Relaxed surfaces of IrTaO4 (I41md)

Miller indices refer to the conventional cell with roughly a = 6.8 Å, c = 6.0 Å. A slab's termination, or an adsorbate's site, needn't be the most stable one. Unless it was free, the lattice is the bulk crystal's, which may come from another functional.

A (100) slab (8 Ir, 32 O and 8 Ta atoms), relaxed in r2SCAN:
48
Lattice="5.97 0 0 0 6.756 0 0 0 27.8099" pbc="T T F"
O 2.954 3.378 7.306
O 5.91 3.378 7.543
Ta 4.335 3.378 8.512
O 4.386 1.275 8.732
O 1.595 1.366 8.736
O 1.595 5.39 8.736
O 4.386 5.481 8.732
Ir 1.516 3.378 8.766
Ir 0.046 0 8.874
Ta 2.911 0 9.113
O 3.114 3.378 10.104
O 5.945 3.378 10.134
O 0.04 0 10.845
O 2.919 0 10.973
Ta 5.859 3.378 12.015
Ir 2.969 3.378 12.109
O 1.405 2.017 12.188
O 4.517 2.001 12.195
O 1.405 4.739 12.188
O 4.517 4.755 12.195
Ir 4.472 0 12.264
Ta 1.317 0 12.371
O 2.887 0 13.562
O 5.954 0 13.697
O 2.969 3.378 14.113
O 5.872 3.378 14.248
Ta 4.302 3.378 15.439
Ir 1.487 3.378 15.546
O 1.532 1.377 15.615
O 4.39 1.361 15.622
O 1.532 5.379 15.615
O 4.39 5.395 15.622
Ir 5.954 0 15.701
Ta 2.874 0 15.795
O 5.904 3.378 16.837
O 3.025 3.378 16.965
O 0.129 0 17.706
O 2.96 0 17.676
Ta 5.896 3.378 18.697
Ir 3.031 3.378 18.936
Ir 4.501 0 19.044
O 4.58 2.012 19.074
O 1.401 2.103 19.078
O 1.401 4.653 19.078
O 4.58 4.744 19.074
Ta 1.35 0 19.298
O 2.925 0 20.267
O 5.939 0 20.504

A (211) slab (8 Ir, 32 O and 8 Ta atoms), relaxed in r2SCAN with the first 18 atoms held:
48
Lattice="5.6331 0 0 -0.8878 8.972 0 0 0 25.5426" pbc="T T F"
Ta 2.879 3.899 10.939
O 4.413 4.932 11.449
O 2.401 0.255 11.569
Ta 1.644 7.314 11.613
O 1.63 5.282 11.775
O 5.218 0.482 11.93
Ir 1.236 1.675 12.339
O 2.865 2.874 12.701
O 0.027 7.137 12.842
Ir 0.002 5.09 13.013
O 0.014 3.016 13.157
O 2.843 7.402 13.263
Ta 4.46 8.586 13.635
O 1.249 0.647 14.145
Ta 4.113 3.029 14.309
O 3.983 4.942 14.265
O 4.099 0.997 14.471
O 1.166 5.169 14.625
O 1.149 6.892 6.943
O 1.324 3.078 7.714
Ir 1.316 5.189 7.716
O 4.292 7.013 8.013
Ta 0.305 7.978 8.319
O 2.661 0.05 8.82
O 5.562 0.634 8.77
O -0.244 4.508 8.8
Ta 0.184 2.546 9.037
O 2.599 4.803 9.188
Ir 4.271 5.911 9.64
O 3.998 2.478 9.984
O 0.277 7.097 10.052
Ir 3.991 0.403 10.238
O 3.139 7.312 10.457
O 1.269 2.663 10.566
Ir 2.776 6.341 15.016
O 2.436 2.852 15.395
O 4.424 7.542 15.41
Ir 2.47 0.879 15.752
O 5.234 3.018 15.918
O 1.626 7.775 15.935
Ta 1.306 4.216 16.473
O 2.807 5.266 16.751
Ta 0.028 7.484 16.869
O 3.893 0.981 17.089
Ir 0.051 1.37 17.194
O 0.175 5.708 17.326
O 1.241 2.822 17.763
O -0.33 8.744 18.227

A (101) slab (12 Ir, 48 O and 12 Ta atoms), relaxed in r2SCAN with the first 26 atoms held:
72
Lattice="5.6331 0 0 -2.4696 10.813 0 0 0 28.321" pbc="T T F"
Ir 4.053 3.037 11.924
Ir 0.002 8.444 11.924
O 1.283 0.961 12.758
O 2.865 6.368 12.758
Ir 1.236 5.148 13.042
Ir 2.818 10.554 13.042
O 4.066 1.312 13.083
O 2.401 3.534 13.083
O 0.014 6.719 13.083
O -1.65 8.94 13.083
O -0.416 3.91 13.282
O 1.166 9.316 13.282
Ta 2.532 1.897 14.075
Ta -1.52 7.304 14.075
O 1.249 5.157 15.12
O 2.831 10.564 15.12
O 2.518 0.216 15.228
O 0.915 2.356 15.228
Ta -0.285 4.008 15.194
O 4.099 5.623 15.228
O 2.496 7.762 15.228
Ta 1.297 9.414 15.194
O 3.731 2.796 15.462
O -0.32 8.202 15.462
Ir 0.889 0.666 16.397
Ir 2.471 6.073 16.397
Ir 0.229 0.098 8.095
Ir 3.035 2.291 8.128
O 4.583 3.38 8.174
O 4.008 0.61 8.3
O 0.43 8.833 8.376
O 1.751 3.691 8.46
O 3.238 9.017 8.557
O -0.002 5.982 8.682
Ir -1.055 7.589 8.691
O 1.601 1.177 8.772
O 2.954 6.388 8.854
Ta 0.161 4.239 9.328
Ta 1.588 9.647 9.585
O 0.012 2.589 10.701
O 4.094 4.664 10.716
Ta 2.833 6.177 10.665
O -1.241 7.542 10.661
O 1.623 8.017 10.737
Ta 1.255 1.027 10.774
O 0.005 10.143 10.757
O 2.753 2.084 10.86
O 1.251 5.11 10.98
O 2.799 10.578 11.033
O 1.327 9.39 17.204
O -0.345 4.023 17.273
O 4.877 1.21 17.542
Ir 3.67 2.809 17.513
O 2.372 4.363 17.498
Ir -0.253 8.141 17.526
O -1.528 9.708 17.502
O 0.876 6.488 17.56
O 2.125 1.503 17.673
O 3.651 7.002 17.808
Ta 2.64 10.421 18.568
Ta 0.853 4.698 18.769
Ta 2.233 1.544 19.515
O -0.111 8.245 19.475
O 3.704 2.7 19.59
O 1.017 3.087 19.691
Ta 3.705 6.741 19.7
O 2.317 5.569 19.824
O 0.941 10.753 19.769
O 0.661 0.318 19.859
O -0.479 5.554 19.894
Ir 1.517 8.874 20.278
O 2.947 7.9 21.054

A (112) slab (10 Ir, 40 O and 10 Ta atoms), relaxed in r2SCAN with the first 24 atoms held:
60
Lattice="5.6331 0 0 0 9.5544 0 0 0 28.265" pbc="T T F"
O 4.35 3.334 11.691
O 1.534 8.609 11.691
O 1.568 3.796 11.813
O 4.384 8.147 11.813
Ta 3.102 4.777 12.416
Ta 0.285 7.166 12.416
Ir 3.162 0 12.513
Ir 0.345 2.389 12.513
O 4.719 5.722 13.221
O 1.902 6.221 13.221
O 4.814 0.981 13.305
O 1.997 1.407 13.305
O 3.116 3.832 14.222
O 0.299 8.111 14.222
O 0.333 3.37 14.345
O 3.149 8.573 14.345
Ta 4.683 0 14.948
Ta 1.867 2.389 14.948
Ir 4.744 4.777 15.044
Ir 1.927 7.166 15.044
O 0.667 0.945 15.752
O 3.484 1.444 15.752
O 0.763 5.759 15.836
O 3.579 6.184 15.836
O 1.366 0.043 7.679
O 4.182 2.345 7.679
Ir 5.173 0.718 7.987
Ir 2.356 1.671 7.987
O 2.673 3.334 9.242
O 5.49 8.609 9.242
O 5.575 3.842 9.29
O 2.758 8.101 9.29
Ta 4.408 2.442 9.793
Ta 1.592 9.501 9.793
Ir 1.485 4.686 10.029
Ir 4.302 7.257 10.029
O 3.12 0.932 10.74
O 0.303 1.457 10.74
O 3.2 5.759 10.776
O 0.383 6.184 10.776
O 2.025 3.366 16.73
O 4.842 8.577 16.73
O 4.915 3.818 16.768
O 2.099 8.125 16.768
Ir 3.69 2.462 17.493
Ir 0.874 9.481 17.493
Ta 0.926 4.788 17.801
Ta 3.743 7.155 17.801
O 2.449 1.06 18.214
O 5.265 1.329 18.214
O 2.396 5.836 18.241
O 5.212 6.107 18.241
O 3.688 3.325 19.324
O 0.666 3.716 19.278
O 3.483 8.227 19.278
O 0.872 8.618 19.324
Ta 2.303 0.22 19.876
Ta 5.119 2.169 19.876
O 3.911 0.96 20.751
O 1.095 1.429 20.751

A (314) slab (18 Ir, 72 O and 18 Ta atoms), relaxed in r2SCAN with the first 42 atoms held:
108
Lattice="5.6331 0 0 2.4696 19.7682 0 0 0 27.0762" pbc="T T F"
O 3.149 6.522 11.357
Ta 5.918 14.891 11.58
Ir 1.927 4.982 11.673
O 4.719 13.29 11.988
O 0.763 3.419 12.078
O 1.902 13.772 12.115
O 3.579 3.831 12.187
Ta 4.683 7.316 12.192
O 1.881 0.84 12.344
Ir 3.162 17.175 12.285
O 5.966 10.728 12.472
O 3.116 11.206 12.472
O 4.731 1.256 12.581
Ta 1.867 9.625 12.803
Ir 5.978 19.484 12.897
O 6.3 8.024 13.211
O 3.484 8.506 13.339
O 4.814 17.921 13.302
Ta 0.632 2.05 13.415
O 7.631 18.333 13.411
Ir 4.744 11.909 13.509
O 5.932 15.342 13.568
O 1.915 5.462 13.695
O 4.697 5.94 13.695
O 3.149 15.758 13.805
Ta 3.449 4.359 14.027
Ir 1.927 14.218 14.12
O 2.249 2.758 14.435
O 6.396 12.655 14.525
O 5.065 3.239 14.562
O 3.579 13.067 14.634
Ta 4.683 16.552 14.639
Ir 6.325 6.643 14.732
O 1.881 10.076 14.791
O 3.496 0.196 14.919
O 0.646 0.674 14.919
O 4.731 10.491 15.028
Ir 3.509 8.952 15.344
Ta 7.5 18.861 15.25
O 2.344 7.389 15.749
O 6.3 17.259 15.658
O 3.484 17.741 15.786
O 4.219 2.287 7.494
O 1.423 2.745 7.779
Ir 5.755 1.237 8.133
O 1.786 0.132 8.53
O 7.235 19.357 8.495
Ta 2.998 3.052 8.703
O 2.641 16.647 8.665
O 4.38 6.683 8.852
O 1.507 7.084 8.865
O 5.405 17.128 8.963
Ta 5.886 5.735 9.273
Ir 4.145 15.685 9.31
O 4.696 4.071 9.523
Ta 7.043 17.811 9.526
O 3.199 14.041 9.65
O 1.904 4.505 9.686
Ir 3.053 7.807 9.834
O 5.808 14.604 9.764
O 4.391 11.383 9.979
O 0.369 1.49 10.063
O 3.12 1.859 10.136
O 1.56 11.718 10.179
Ta 1.857 0.117 10.36
Ir 5.889 10.332 10.508
Ta 3.101 12.566 10.797
O 3.075 18.477 10.762
O 4.732 8.692 10.863
O 5.945 19 10.933
Ir 4.764 2.672 11.048
O 1.909 9.033 10.962
O 5.923 6.092 11.155
O 4.338 16.028 11.255
O 7.167 16.52 11.259
O 5.132 7.805 15.8
Ir 2.268 1.355 15.948
Ta 6.261 11.287 15.898
O 3.476 4.844 15.99
O 1.992 14.708 16.183
O 4.763 15.256 16.244
O 0.716 5.243 16.26
Ta 3.675 13.624 16.484
Ir 5.1 3.738 16.558
O 3.917 2.151 16.891
O 5.235 12.613 16.881
O 1.116 2.604 17.068
Ta 2.209 6.093 17.169
Ir 6.472 16.044 17.25
O 3.394 9.502 17.333
O 7.555 19.263 17.277
O 6.24 9.863 17.447
O 4.808 19.582 17.383
Ta 5.075 8.274 17.588
Ir 2.327 11.166 17.714
Ir 3.624 17.974 17.756
O 0.935 7.245 18.147
O 2.949 12.88 18.129
Ta 3.807 0.855 18.197
O 3.876 6.803 18.178
O 2.35 16.641 18.187
O 5.169 17.023 18.268
O 5.001 4.245 18.55
Ta 0.905 2.866 18.945
Ir 3.189 4.965 19.148
O 2.392 1.646 19.246
O 5.22 1.522 19.363
O 1.855 4.083 20.129

A (512) slab (18 Ir, 72 O and 18 Ta atoms), relaxed in r2SCAN with the first 44 atoms held:
108
Lattice="10.1496 0 0 -0.3852 11.0847 0 0 0 27.0761" pbc="T T F"
O 6.077 9.352 11.306
O 1.285 3.733 11.365
Ir 0.575 1.903 11.699
Ta 2.916 4.702 11.653
Ta 5.357 7.473 11.653
Ir 7.898 10.217 11.699
O 4.718 5.572 12.038
O 10.11 0.048 12.078
O 4.911 0.459 12.291
O 8.903 2.667 12.264
O 9.918 5.957 12.294
O 3.726 8.196 12.36
O 3.829 3.097 12.517
O 8.801 8.563 12.576
Ta 3.108 1.218 12.864
Ir 5.65 3.962 12.91
Ir 8.091 6.733 12.91
Ta 0.282 9.532 12.864
O 2.085 10.402 13.249
O 7.477 4.878 13.289
O 2.277 5.289 13.502
O 6.27 7.498 13.475
O 7.284 10.787 13.505
O 1.478 1.941 13.571
O 1.195 7.927 13.728
O 6.553 2.308 13.787
Ir 5.842 0.479 14.122
Ta 8.183 3.277 14.075
Ta 0.475 6.048 14.075
Ir 3.016 8.792 14.122
O 9.986 4.147 14.46
O 4.843 9.708 14.5
O 4.021 1.243 14.687
O 5.035 4.533 14.716
O 9.793 10.119 14.713
O 8.994 6.771 14.782
O 9.096 1.672 14.939
O 3.919 7.138 14.998
Ir 0.768 2.538 15.333
Ir 3.209 5.309 15.333
Ta 5.549 8.107 15.286
Ta 7.99 10.878 15.286
O 2.594 3.453 15.711
O 7.352 8.977 15.671
O 7.355 7.088 7.601
O 9.256 8.926 7.626
Ir 7.476 8.902 8.44
O 7.133 2.63 8.732
Ir 5.625 7.188 8.718
O 1.809 8.032 8.721
O 6.177 5.185 8.814
O 6.028 10.114 8.857
O 1.056 10.749 8.89
Ta 0.294 9.068 9.082
Ir 3.125 0.476 9.406
Ir 5.393 3.51 9.443
Ta 7.872 6.26 9.377
O 9.632 6.99 9.617
O 4.892 1.574 9.693
O 9.816 1.921 9.929
O 8.717 4.55 9.92
O 8.567 9.761 9.898
O 3.666 4.2 9.984
O 4.234 7.113 10.016
O 3.548 9.856 9.99
Ta 8.11 2.543 10.278
Ta 5.199 10.98 10.356
Ir 0.354 5.4 10.541
Ir 2.66 8.179 10.528
O 7.341 0.739 10.855
O 2.411 1.274 11.019
O 2.065 6.364 11.032
O 7.204 6.695 11.144
O 0.903 9.003 11.072
O 6.39 3.394 11.155
O 7.618 3.921 15.868
O 1.424 6.092 15.913
O 2.381 9.412 15.891
O 6.73 0.534 16.036
O 6.498 6.53 16.093
O 1.682 0.869 16.184
Ir 8.352 7.371 16.525
Ta 5.725 4.71 16.649
Ir 0.608 10.1 16.56
Ta 3.212 1.942 16.757
O 5.075 2.713 16.874
O 4.849 8.75 17.033
O 0.14 3.158 17.109
O -0.045 8.221 17.124
O 4.076 5.361 17.171
O 8.931 10.824 17.154
O 4.287 0.321 17.568
O 9.279 5.939 17.553
Ta 3.145 9.515 17.578
Ir 8.547 4.07 17.712
Ta 1.067 6.634 17.695
Ir 6.121 1.213 17.771
O 7.911 2.195 17.946
O 6.752 4.729 18.2
O 2.465 7.753 18.212
O 2.483 2.514 18.377
O 1.567 10.271 18.366
Ta 8.759 0.72 18.682
O 1.437 5.145 18.79
Ta 0.662 3.345 18.884
O 7.131 0.01 19.211
O 0.015 1.528 19.604
O 9.26 4.076 19.643

A (103) slab (24 Ir, 96 O and 24 Ta atoms), relaxed in r2SCAN with the first 58 atoms held:
144
Lattice="11.0914 0 0 4.1152 12.8701 0 0 0 26.0407" pbc="T T F"
Ir 6.625 4.975 10.955
Ir 8.682 11.41 10.955
O 6.835 1.361 11.268
Ta 3.167 6.08 11.323
O 8.893 7.796 11.268
Ta 5.225 12.515 11.323
O 1.719 1.594 11.367
O 2.533 4.14 11.367
O 3.776 8.029 11.367
O 4.591 10.575 11.367
O 8.428 4.398 11.569
O 10.486 10.833 11.569
Ta 8.713 0.761 11.8
Ta 10.77 7.196 11.8
O 10.566 0.168 12.421
Ir 5.194 1.886 12.387
O 10.964 3.587 12.354
O 5.786 3.786 12.439
O 6.631 6.43 12.439
O 12.623 6.603 12.421
Ir 7.252 8.321 12.387
O 13.022 10.022 12.354
O 7.843 10.221 12.439
O 8.689 12.865 12.439
Ir 1.706 3.001 12.864
Ir 3.764 9.436 12.864
Ta 9.34 4.107 13.232
O 3.974 5.822 13.177
Ta 11.398 10.542 13.232
O 6.032 12.257 13.177
O 8.706 2.166 13.276
O 9.949 6.055 13.276
O 10.763 8.601 13.276
O 12.007 12.49 13.276
O 3.51 2.424 13.478
O 5.567 8.859 13.478
Ta 5.852 5.222 13.709
Ta 7.909 11.657 13.709
O 6.046 1.613 14.263
O 0.867 1.812 14.348
O 1.712 4.456 14.348
O 7.705 4.629 14.33
Ir 2.333 6.347 14.296
O 8.104 8.048 14.263
O 2.925 8.247 14.348
O 3.77 10.891 14.348
O 9.762 11.064 14.33
Ir 4.391 12.782 14.296
Ir 7.879 1.027 14.773
Ir 9.936 7.462 14.773
Ta 4.421 2.133 15.141
O 10.147 3.848 15.086
Ta 6.479 8.568 15.141
O 12.205 10.284 15.086
O 3.787 0.192 15.185
O 5.031 4.081 15.185
O 5.845 6.627 15.185
O 7.088 10.516 15.185
O 8.419 4.153 7.2
O 10.476 10.589 7.201
O 5.402 5.37 7.355
O 7.456 11.805 7.358
O 5.789 2.497 7.695
O 7.847 8.932 7.696
O 10.082 1.862 7.804
O 11.154 5.389 7.788
O 12.14 8.299 7.801
O 13.21 11.826 7.791
Ta 10.211 3.762 7.916
Ta 6.685 4.179 7.944
Ta 12.268 10.198 7.915
Ta 8.742 10.613 7.944
O 2.483 1.269 8.629
Ir 3.966 5.832 8.633
O 4.541 7.704 8.626
Ir 6.022 12.268 8.638
O 7.634 0.948 8.747
O 3.305 3.991 8.659
O 9.693 7.382 8.745
O 5.361 10.426 8.661
Ir 9.457 0.469 9.061
Ir 11.516 6.903 9.057
Ta 5.969 1.41 9.331
O 7.318 5.996 9.291
Ta 8.029 7.844 9.332
O 9.374 12.431 9.292
O 11.745 3.294 9.355
O 13.803 9.728 9.355
O 2.259 6.389 9.643
O 4.314 12.825 9.647
O 6.709 3.475 9.696
O 8.768 9.911 9.696
Ta 2.521 2.733 9.752
Ta 4.578 9.166 9.751
Ir 10.116 3.834 10.36
Ir 12.173 10.267 10.359
O 9.517 1.962 10.514
O 4.422 2.082 10.5
O 4.809 5.528 10.455
O 10.738 5.697 10.529
O 11.575 8.395 10.51
O 6.48 8.518 10.499
O 6.867 11.962 10.459
O 12.794 12.13 10.533
O 9.677 0.411 15.348
O 11.762 6.847 15.45
Ta 12.051 3.251 15.604
Ta 14.116 9.675 15.62
Ir 8.528 4.405 16.242
O 3.178 5.999 16.238
O 9.774 8.985 16.168
O 4.823 9.103 16.24
Ir 10.465 10.851 16.213
O 5.293 12.521 16.208
O 7.823 2.527 16.26
O 2.748 2.694 16.271
O 9.169 6.277 16.28
O 11.07 12.747 16.254
Ir 5.231 5.425 16.733
Ir 7.226 11.876 16.72
Ta 10.6 0.265 16.948
Ta 12.675 6.584 17.139
O 11.152 2.066 17.184
O 7.06 5.179 17.184
O 13.541 8.351 17.334
O 8.895 11.189 17.251
O 14.353 11.155 17.273
Ta 7.341 1.213 17.526
Ta 9.329 7.725 17.497
Ir 4.23 2.187 17.641
Ir 6.314 8.631 17.689
O 3.358 0.507 17.866
O 4.602 4.045 17.868
O 9.533 4.009 17.853
Ir 11.444 4.015 17.899
O 5.465 6.972 17.883
O 6.544 10.483 17.885
Ir 12.928 10.073 17.992
O 11.253 10.619 17.992
O 11.036 7.487 18.14
O 9.002 0.59 18.167
O 5.931 1.641 18.635
O 12.533 5.394 18.606
O 7.953 8.144 18.7

A (103) slab (24 Ir, 96 O and 24 Ta atoms), relaxed in r2SCAN with the first 58 atoms held:
144
Lattice="11.0914 0 0 4.1152 12.8701 0 0 0 26.0407" pbc="T T F"
Ir 6.625 4.975 10.955
Ir 8.682 11.41 10.955
O 6.835 1.361 11.268
Ta 3.167 6.08 11.323
O 8.893 7.796 11.268
Ta 5.225 12.515 11.323
O 1.719 1.594 11.367
O 2.533 4.14 11.367
O 3.776 8.029 11.367
O 4.591 10.575 11.367
O 8.428 4.398 11.569
O 10.486 10.833 11.569
Ta 8.713 0.761 11.8
Ta 10.77 7.196 11.8
O 10.566 0.168 12.421
Ir 5.194 1.886 12.387
O 10.964 3.587 12.354
O 5.786 3.786 12.439
O 6.631 6.43 12.439
O 12.623 6.603 12.421
Ir 7.252 8.321 12.387
O 13.022 10.022 12.354
O 7.843 10.221 12.439
O 8.689 12.865 12.439
Ir 1.706 3.001 12.864
Ir 3.764 9.436 12.864
Ta 9.34 4.107 13.232
O 3.974 5.822 13.177
Ta 11.398 10.542 13.232
O 6.032 12.257 13.177
O 8.706 2.166 13.276
O 9.949 6.055 13.276
O 10.763 8.601 13.276
O 12.007 12.49 13.276
O 3.51 2.424 13.478
O 5.567 8.859 13.478
Ta 5.852 5.222 13.709
Ta 7.909 11.657 13.709
O 6.046 1.613 14.263
O 0.867 1.812 14.348
O 1.712 4.456 14.348
O 7.705 4.629 14.33
Ir 2.333 6.347 14.296
O 8.104 8.048 14.263
O 2.925 8.247 14.348
O 3.77 10.891 14.348
O 9.762 11.064 14.33
Ir 4.391 12.782 14.296
Ir 7.879 1.027 14.773
Ir 9.936 7.462 14.773
Ta 4.421 2.133 15.141
O 10.147 3.848 15.086
Ta 6.479 8.568 15.141
O 12.205 10.284 15.086
O 3.787 0.192 15.185
O 5.031 4.081 15.185
O 5.845 6.627 15.185
O 7.088 10.516 15.185
O 8.419 4.156 7.2
O 10.476 10.592 7.201
O 5.403 5.371 7.356
O 7.457 11.806 7.359
O 5.789 2.497 7.694
O 7.847 8.931 7.694
O 10.083 1.867 7.803
O 11.159 5.389 7.788
O 12.142 8.303 7.8
O 13.216 11.826 7.791
Ta 10.21 3.764 7.915
Ta 6.683 4.177 7.942
Ta 12.268 10.2 7.915
Ta 8.74 10.611 7.942
O 2.486 1.271 8.626
Ir 3.965 5.835 8.635
O 4.543 7.706 8.623
Ir 6.022 12.27 8.64
O 7.633 0.948 8.746
O 3.306 3.991 8.659
O 9.692 7.382 8.745
O 5.362 10.427 8.661
Ir 9.457 0.47 9.061
Ir 11.517 6.905 9.056
Ta 5.97 1.41 9.331
O 7.319 5.997 9.294
Ta 8.029 7.843 9.333
O 9.375 12.432 9.295
O 11.744 3.297 9.358
O 13.801 9.731 9.358
O 2.258 6.387 9.644
O 4.313 12.823 9.648
O 6.707 3.476 9.695
O 8.765 9.912 9.695
Ta 2.523 2.734 9.752
Ta 4.581 9.166 9.751
Ir 10.116 3.834 10.361
Ir 12.173 10.267 10.361
O 9.519 1.962 10.515
O 4.421 2.083 10.501
O 4.81 5.528 10.455
O 10.737 5.698 10.531
O 11.576 8.395 10.51
O 6.479 8.518 10.499
O 6.867 11.963 10.459
O 12.794 12.131 10.536
O 9.676 0.412 15.347
O 11.759 6.84 15.452
Ta 12.046 3.251 15.598
Ta 14.114 9.676 15.619
Ir 8.527 4.407 16.232
O 3.167 6 16.238
O 9.765 8.985 16.176
O 4.815 9.104 16.239
Ir 10.462 10.849 16.215
O 5.291 12.535 16.212
O 7.845 2.522 16.266
O 2.745 2.69 16.271
O 9.117 6.29 16.255
O 11.075 12.743 16.252
Ir 5.233 5.428 16.734
Ir 7.222 11.875 16.717
Ta 10.595 0.27 16.949
Ta 12.67 6.589 17.142
O 11.129 2.083 17.189
O 7.043 5.095 17.25
O 13.532 8.352 17.339
O 14.356 11.166 17.277
O 8.917 11.255 17.265
Ta 7.334 1.211 17.525
Ta 9.309 7.717 17.497
Ir 4.231 2.188 17.653
Ir 6.304 8.635 17.678
O 4.604 4.036 17.848
O 3.363 0.516 17.857
Ir 11.432 4.01 17.904
O 9.537 4.127 17.877
O 5.451 6.968 17.87
O 6.536 10.494 17.869
Ir 12.93 10.081 17.99
O 11.253 10.62 17.992
O 11.017 7.463 18.135
O 8.996 0.597 18.171
O 5.926 1.633 18.642
O 12.533 5.385 18.602
O 7.945 8.153 18.699

A (101) slab (6 Ir, 24 O and 6 Ta atoms), relaxed in r2SCAN with the first 12 atoms held:
36
Lattice="5.6331 0 0 -1.5818 5.4065 0 0 0 27.3853" pbc="T T F"
Ir 1.58 3.037 11.924
O 4.35 0.961 12.758
Ir -1.236 5.148 13.042
O 1.568 1.312 13.083
O 3.232 3.534 13.083
O 0.416 3.91 13.282
Ta 3.102 1.897 14.075
O -1.249 5.157 15.12
O 3.116 0.216 15.228
O 4.719 2.356 15.228
Ta 0.285 4.008 15.194
O 1.902 2.796 15.462
Ir 2.587 2.282 8.046
Ir 5.385 0.186 8.078
O 1.059 3.427 8.24
O 1.625 0.595 8.285
O 3.936 3.68 8.285
O 4.004 1.221 8.759
Ta -0.051 4.26 9.501
O -0.037 2.589 10.674
O 1.556 4.715 10.674
Ta 4.333 0.975 10.771
O 2.873 2.068 10.848
O -1.218 5.134 11.008
Ir 4.769 0.647 16.382
O 0.293 4.002 17.246
O 0.751 1.129 17.504
Ir 1.908 2.792 17.499
O 3.179 4.369 17.504
O 3.554 1.558 17.647
Ta -0.883 4.883 18.915
Ta 3.449 1.636 19.49
O 1.913 2.788 19.509
O 2.23 0.129 19.776
O 5.019 0.46 19.849
O 4.553 3.23 19.776

A (213) slab (14 Ir, 56 O and 14 Ta atoms), relaxed in r2SCAN with the first 31 atoms held:
84
Lattice="5.6331 0 0 -1.5818 14.5535 0 0 0 26.8802" pbc="T T F"
Ir 1.927 5.736 11.419
Ta 4.683 8.105 11.739
O 0.333 11.529 11.732
O 3.116 12.005 11.691
O 0.763 4.213 11.954
O 3.579 4.632 12.028
Ta 1.867 10.457 12.155
O 1.881 1.665 12.436
O 4.731 2.099 12.637
O 0.667 8.896 12.696
Ir -0.889 12.793 12.666
O 3.484 9.387 12.783
Ir 3.509 0.591 13.081
Ta 0.632 2.96 13.401
O 1.915 6.384 13.394
O 4.697 6.86 13.353
O 0.763 13.621 13.616
O 3.579 14.041 13.69
Ta 3.449 5.313 13.817
O 1.881 11.074 14.098
Ir 0.692 7.648 14.327
O -0.902 11.508 14.299
O 2.249 3.751 14.358
O 5.065 4.242 14.444
Ir 3.509 10 14.743
O 0.646 1.716 15.015
O 3.496 1.239 15.056
Ta 0.632 12.369 15.063
O 2.344 8.477 15.278
O -0.472 8.896 15.352
Ta 5.03 0.168 15.479
O 4.232 2.685 7.494
O 1.442 3.189 7.708
Ir 0.154 1.7 8.195
O 1.509 7.589 8.446
O 4.38 7.185 8.47
Ta 3.009 3.557 8.619
O 4.811 0.063 8.673
O 1.812 0.629 8.702
Ta 0.257 6.277 8.965
O -1.254 11.94 9.148
O 1.525 12.341 9.327
O 4.702 4.642 9.351
Ir 3.056 8.386 9.358
O 1.906 5.086 9.484
Ir 0.253 10.948 9.809
Ta 3.102 13.17 9.839
O 0.382 2.109 10.105
O 3.134 2.487 10.151
O -0.898 9.353 10.301
O 1.921 9.716 10.379
Ta 1.896 0.781 10.522
O 0.287 6.795 10.811
Ir 4.772 3.376 10.988
O 3.128 7.23 10.991
O -0.947 13.96 11.046
O 1.92 14.465 11.15
O 3.494 5.939 15.745
O 0.832 6.389 15.93
Ir 2.318 2.481 15.971
O 2.225 13.204 15.981
O -0.556 13.681 16.062
Ir -0.427 4.92 16.349
O 3.601 10.937 16.605
O 4.004 3.349 16.804
O 0.668 11.118 16.751
O 1.239 3.861 16.908
Ta 2.327 7.303 16.866
Ta -0.664 9.561 17.068
O 5.15 0.769 17.448
O 2.425 1.176 17.661
Ir 2.37 12.133 17.684
O 0.602 8.227 17.853
O 3.281 8.829 17.89
Ir -0.4 14.092 18.051
Ta 4.034 2.237 18.269
Ir 4.456 7.206 18.284
O -0.182 5.544 18.414
O 2.509 6.027 18.434
O 3.894 12.825 18.562
Ta 1.313 4.332 18.687
O 1.084 13.126 18.664
O -0.056 2.959 19.17
O 2.779 3.307 19.361
